Relaxed surfaces of IrCu17P9 (I-4m2)

Miller indices refer to the conventional cell with roughly a = 11.6 Å, c = 5.5 Å. A slab's termination, or an adsorbate's site, needn't be the most stable one. Unless it was free, the lattice is the bulk crystal's, which may come from another functional.

A (301) slab (68 Cu, 4 Ir and 36 P atoms), relaxed in r2SCAN with the first 54 atoms held:
108
Lattice="11.5795 0 0 5.7987 10.023 0 0 0 25.3761" pbc="T T F"
Cu 3.851 2.221 10.343
Cu 7.729 2.242 10.312
Cu 11.579 2.245 10.337
Cu 13.512 5.549 10.311
Cu 5.811 5.567 10.312
Cu 9.634 5.556 10.327
Cu 7.742 8.899 10.337
Cu 11.57 8.917 10.311
Cu 15.445 8.908 10.324
P 0.001 0 11.086
P 5.79 3.339 11.111
P 9.651 3.339 11.112
P 13.508 3.34 11.111
P 7.723 6.681 11.112
P 11.604 6.693 11.116
P 15.42 6.689 11.122
P 9.656 10.02 11.111
P 13.512 9.998 11.122
Cu 1.917 1.106 11.915
Cu 5.797 1.124 11.889
Cu 9.647 1.121 11.906
Cu 7.704 4.443 11.905
Cu 11.579 4.443 11.892
Cu 3.876 4.454 11.889
Cu 5.801 7.788 11.906
Cu 9.644 7.798 11.892
Ir 13.512 7.793 11.899
Cu 3.863 0.013 13.463
Cu 7.714 0.015 13.487
Cu 1.946 3.337 13.463
Cu 5.768 3.327 13.478
Cu 9.647 3.319 13.461
Cu 3.876 6.669 13.487
Cu 7.704 6.688 13.461
Cu 11.579 6.679 13.474
Cu 17.363 10.014 13.494
P 13.513 7.794 14.237
P 1.924 1.11 14.262
P 5.785 1.109 14.263
P 9.643 1.11 14.261
P 3.857 4.452 14.263
P 7.739 4.463 14.266
P 11.555 4.459 14.273
P 5.79 7.791 14.261
P 9.646 7.768 14.273
Cu 7.714 2.213 15.043
Cu 11.59 2.225 15.039
Cu 5.778 5.569 15.043
Ir 9.647 5.564 15.05
Cu 7.729 8.917 15.039
Cu 3.838 2.214 15.055
Cu 13.515 5.559 15.057
Cu 11.579 8.914 15.057
Cu 15.43 8.899 15.065
Cu 5.785 1.137 7.517
Cu 3.882 4.438 7.517
Cu 1.968 1.135 7.587
Cu 9.622 1.133 7.593
Cu 7.712 4.448 7.58
Cu 11.594 4.46 7.634
Cu 5.799 7.761 7.593
Cu 9.667 7.802 7.634
Cu 13.513 7.794 7.672
P 3.865 2.229 7.892
P 7.72 2.22 7.872
P 5.787 5.571 7.872
P 9.66 5.571 7.874
P 13.529 5.572 7.86
P 11.598 8.92 7.86
P 11.585 2.231 7.996
P 7.732 8.911 7.996
P 15.445 8.908 7.971
Ir 0.002 0.001 8.75
Cu 3.91 0.021 8.76
Cu 7.666 0.037 8.77
Cu 5.788 3.338 8.769
Cu 1.976 3.374 8.76
Cu 9.631 3.369 8.756
Cu 3.871 6.617 8.77
Cu 7.739 6.65 8.756
Cu 11.566 6.671 8.806
Cu 1.887 1.088 16.602
Cu 5.77 1.1 16.593
Cu 9.679 1.092 16.601
Cu 3.841 4.444 16.593
Cu 7.705 4.444 16.608
Cu 11.596 4.422 16.631
Cu 5.792 7.831 16.601
Cu 9.635 7.823 16.631
Cu 13.502 7.787 16.592
P 9.654 5.568 17.41
P 3.901 2.25 17.482
P 7.66 2.242 17.472
P 11.567 2.217 17.51
P 5.776 5.508 17.472
P 13.502 5.567 17.469
P 7.712 8.902 17.51
P 11.58 8.899 17.469
P 15.43 8.899 17.498
Cu 7.713 0.009 17.74
Cu 3.87 6.671 17.74
Cu 3.841 0.016 17.762
Cu 1.937 3.316 17.762
Cu 9.626 3.318 17.757
Cu 7.693 6.67 17.757
Cu 11.579 6.678 17.764
Cu 17.364 10.015 17.865
Ir 5.784 3.336 18.068

A (100) slab (34 Cu, 2 Ir and 18 P atoms), relaxed in r2SCAN:
54
Lattice="5.4628 0 0 0 11.5705 0 0 0 23.9939" pbc="T T F"
P 1.381 3.865 7.041
P 1.381 7.705 7.041
P 1.375 0 7.217
Cu 2.609 5.785 7.35
Cu 0.157 1.988 7.357
Cu 2.587 1.967 7.432
Cu 0.166 5.785 7.405
Cu 0.157 9.583 7.357
Cu 2.587 9.604 7.432
Cu 0.028 3.88 9.049
Cu 0.028 7.691 9.049
Cu 2.735 0 9.117
Ir 5.443 0 9.081
P 4.123 1.939 9.099
Cu 2.669 3.889 9.07
P 4.091 5.785 9.083
Cu 2.669 7.682 9.07
P 4.123 9.631 9.099
P 1.326 0 11.003
P 1.355 3.86 11.034
Cu 0.011 5.785 11.025
Cu 2.758 5.785 11.023
P 1.355 7.711 11.034
Cu 2.724 1.937 11.058
Cu 5.448 1.944 11.068
Cu 2.724 9.634 11.058
Cu 5.448 9.627 11.068
Cu 2.716 3.842 12.926
Cu 5.455 3.848 12.936
Cu 2.716 7.729 12.926
Cu 5.455 7.722 12.936
Cu 0.026 0 12.971
Cu 2.743 0 12.969
P 4.087 1.925 12.96
P 4.058 5.785 12.991
P 4.087 9.645 12.96
P 1.359 0 14.911
Cu 2.759 1.906 14.945
Cu 5.4 1.897 14.924
P 1.392 3.846 14.895
Cu 0.004 5.785 14.877
Ir 2.712 5.785 14.913
P 1.392 7.725 14.895
Cu 2.759 9.665 14.945
Cu 5.4 9.674 14.924
Cu 2.897 0 16.589
Cu 5.34 0 16.644
Cu 2.888 3.797 16.637
Cu 5.318 3.818 16.562
Cu 2.888 7.773 16.637
Cu 5.318 7.752 16.562
P 4.107 5.785 16.777
P 4.112 1.92 16.953
P 4.112 9.651 16.953

A (211) slab (51 Cu, 3 Ir and 27 P atoms), relaxed in r2SCAN with the first 27 atoms held:
81
Lattice="8.6255 0 0 -2.5949 11.285 0 0 0 24.9881" pbc="T T F"
Cu 7.761 1.784 10.932
Cu 6.896 5.562 10.917
Cu 6.031 9.291 10.948
P 0.855 0.196 11.221
P -0.87 7.724 11.245
P -0.022 3.962 11.264
Cu 0.867 6.133 11.544
Cu 1.733 2.382 11.561
Cu -0.01 9.912 11.575
Cu 4.287 2.969 12.179
Cu 3.431 6.752 12.192
Cu 2.579 10.478 12.174
P 6.041 1.415 12.504
P 5.188 5.134 12.497
P 4.306 8.914 12.498
Ir 6.896 3.569 12.811
Cu 6.031 7.339 12.802
Cu 5.166 11.084 12.819
Cu 0.878 4.169 13.442
Cu 0.005 7.919 13.42
Cu 1.722 0.412 13.456
P 2.583 2.581 13.749
P 0.853 10.104 13.75
P 1.718 6.341 13.751
Cu 4.31 0.981 14.052
Cu 3.433 4.756 14.06
Cu 2.569 8.534 14.071
P 0.074 7.932 7.339
P 0.907 4.17 7.362
Cu -0.729 5.78 7.376
Cu -1.561 9.49 7.428
P 1.772 0.404 7.504
Cu 0.141 2.053 7.455
Cu 1.575 6.306 7.95
Cu 2.455 2.568 7.964
Cu 0.751 10.033 7.954
P 6.92 1.587 8.74
P 6.036 5.336 8.652
P 5.2 9.111 8.745
Cu 3.551 10.712 8.809
Cu 5.35 3.215 8.861
Cu 4.5 6.961 8.856
Cu -1.647 7.495 8.939
Cu -0.793 3.837 8.985
Ir -2.578 11.274 9.005
Cu 1.696 4.353 9.597
Cu 0.793 8.098 9.626
Cu 2.588 0.593 9.657
P 3.443 2.776 9.989
P 2.576 6.533 9.975
P 1.704 10.283 9.984
Cu 3.391 8.685 10.341
Cu 5.123 1.17 10.36
Cu 4.262 4.961 10.374
Cu 6.053 5.372 14.645
Cu 5.196 9.12 14.64
Cu 6.918 1.576 14.676
P 8.62 0.014 14.992
P -0.852 3.759 14.973
P -1.732 7.533 15.01
Cu 0.885 2.206 15.393
Cu 0.037 5.983 15.379
Cu -0.83 9.677 15.377
Cu 3.393 2.739 16.016
Cu 2.507 6.507 16.037
Cu 1.631 10.313 16.019
Cu 5.828 3.341 16.113
Cu 4.089 10.814 16.097
P 5.176 1.19 16.35
P 4.322 5.027 16.342
Ir 5.144 7.129 16.389
P 3.47 8.651 16.357
Cu 1.082 0.242 16.969
Cu 0.132 4.004 17.01
Cu -0.981 7.718 17.196
Cu 1.448 8.253 17.401
Cu 2.449 4.535 17.548
Cu 3.328 0.771 17.626
P 1.673 2.394 17.613
P 0.723 6.115 17.628
P -0.083 9.87 17.624

A (411) slab (85 Cu, 5 Ir and 45 P atoms), relaxed in r2SCAN with the first 45 atoms held:
135
Lattice="11.5795 0 0 1.915 12.6512 0 0 0 26.4074" pbc="T T F"
Cu 9.644 10.869 11.33
Cu 1.915 10.873 11.355
Cu 5.766 10.897 11.355
P 3.857 0.591 11.544
P 7.713 0.615 11.55
P 11.58 0.582 11.521
Cu 3.845 2.938 11.748
Ir 7.714 2.944 11.753
Cu 11.582 2.95 11.759
Cu 7.726 7.649 12.158
Cu 3.848 7.666 12.152
Cu 11.549 7.663 12.17
P 3.844 10.005 12.377
P 7.705 10.006 12.378
P 11.566 10.006 12.378
Cu 7.712 12.345 12.579
Cu 3.832 12.369 12.599
Cu 11.562 12.352 12.595
Cu 1.905 4.404 12.991
Cu 5.781 4.416 13.002
Cu 9.657 4.428 13.012
P 1.94 6.759 13.217
P 5.756 6.765 13.222
P 9.638 6.769 13.211
Cu 1.915 9.131 13.409
Cu 5.791 9.119 13.408
Cu 9.619 9.134 13.421
Cu 3.863 1.162 13.827
Cu 7.714 1.166 13.851
Cu 11.564 1.19 13.851
P 7.715 3.526 14.018
P 11.571 3.535 14.041
P 3.847 3.559 14.046
Ir 3.848 5.888 14.25
Cu 11.559 5.882 14.244
Cu 7.716 5.894 14.255
Cu 11.562 10.61 14.649
Cu 3.861 10.593 14.655
Cu 7.683 10.607 14.667
P 1.924 0.299 14.874
P 5.785 0.299 14.874
P 9.643 0.298 14.873
Cu 1.931 2.637 15.075
Cu 5.781 2.645 15.091
Cu 9.631 2.662 15.095
P 4.194 4.342 7.101
P 11.424 4.379 7.097
P 7.631 4.323 7.335
Cu 7.762 2.052 7.649
Cu 2.005 3.948 7.675
Cu 3.777 2.172 7.753
Cu 11.703 2.287 7.82
P 5.794 0.928 8.017
Cu 3.322 6.169 7.987
Cu 12.404 6.151 7.987
P 1.946 0.97 8.218
P 9.681 1.024 8.199
Cu 9.603 3.602 8.171
Cu 5.892 5.695 8.261
Cu 5.841 3.258 8.433
Cu 3.878 11.344 8.406
Cu 7.703 11.33 8.398
Cu 11.535 11.35 8.445
P 5.778 10.341 8.977
P 9.637 10.324 8.964
Cu 1.948 8.048 9.09
Cu 5.786 8.068 9.123
P 1.922 10.368 9.068
Cu 3.895 0.094 9.213
Cu 7.687 0.061 9.222
Ir 11.582 0.125 9.198
Cu 9.61 8.06 9.296
Cu 3.798 4.242 9.536
Cu 11.587 4.429 9.57
Cu 7.771 4.684 9.638
P 7.667 7.022 9.795
P 11.564 7.06 9.844
P 3.88 7.113 9.894
Cu 3.876 9.439 10.067
Cu 7.684 9.433 10.082
Cu 11.573 9.412 10.075
Cu 5.789 1.441 10.371
Cu 9.64 1.43 10.499
Cu 1.944 1.473 10.502
P 1.913 3.829 10.746
P 9.626 3.798 10.725
P 5.798 3.795 10.775
Cu 9.643 6.12 10.918
Cu 1.852 6.146 10.98
Cu 5.811 6.155 10.963
Cu 1.906 7.417 15.424
Cu 9.578 7.383 15.44
Cu 5.804 7.403 15.502
P 9.622 9.748 15.636
P 1.877 9.717 15.726
P 5.742 9.727 15.701
Cu 5.758 12.117 15.944
Cu 9.636 12.117 15.974
Cu 1.909 12.049 16.095
Cu 11.586 4.044 16.334
Cu 7.732 4.124 16.335
Cu 3.835 4.084 16.38
P 3.848 6.466 16.513
P 11.593 6.525 16.588
P 7.755 6.523 16.715
Cu 7.599 8.888 16.731
Ir 11.494 8.89 16.697
Cu 3.832 9.098 16.84
Cu 5.776 0.821 17.144
Cu 5.797 5.488 17.145
Cu 1.865 0.755 17.224
Cu 9.679 0.794 17.206
Cu 9.701 5.487 17.262
P 1.928 3.173 17.438
P 5.779 3.232 17.427
P 9.631 3.224 17.44
Cu 1.896 5.432 17.392
Cu 7.711 2.153 17.937
Cu 9.543 10.278 17.941
Cu 3.85 2.096 17.957
Cu 11.561 2.233 18.082
Cu 9.304 7.83 18.21
Cu 5.739 10.046 18.212
P 5.712 12.471 18.275
P 9.618 12.568 18.332
P 11.537 0.021 18.464
Cu 3.098 7.283 18.452
Cu 1.85 9.473 18.474
Cu 3.63 11.281 18.542
Cu 11.691 11.289 18.487
Cu 12.191 7.128 18.679
Ir 7.663 11.658 19.047
P 11.23 9.09 19.093
P 7.707 9.418 19.106
P 3.932 9.14 19.298
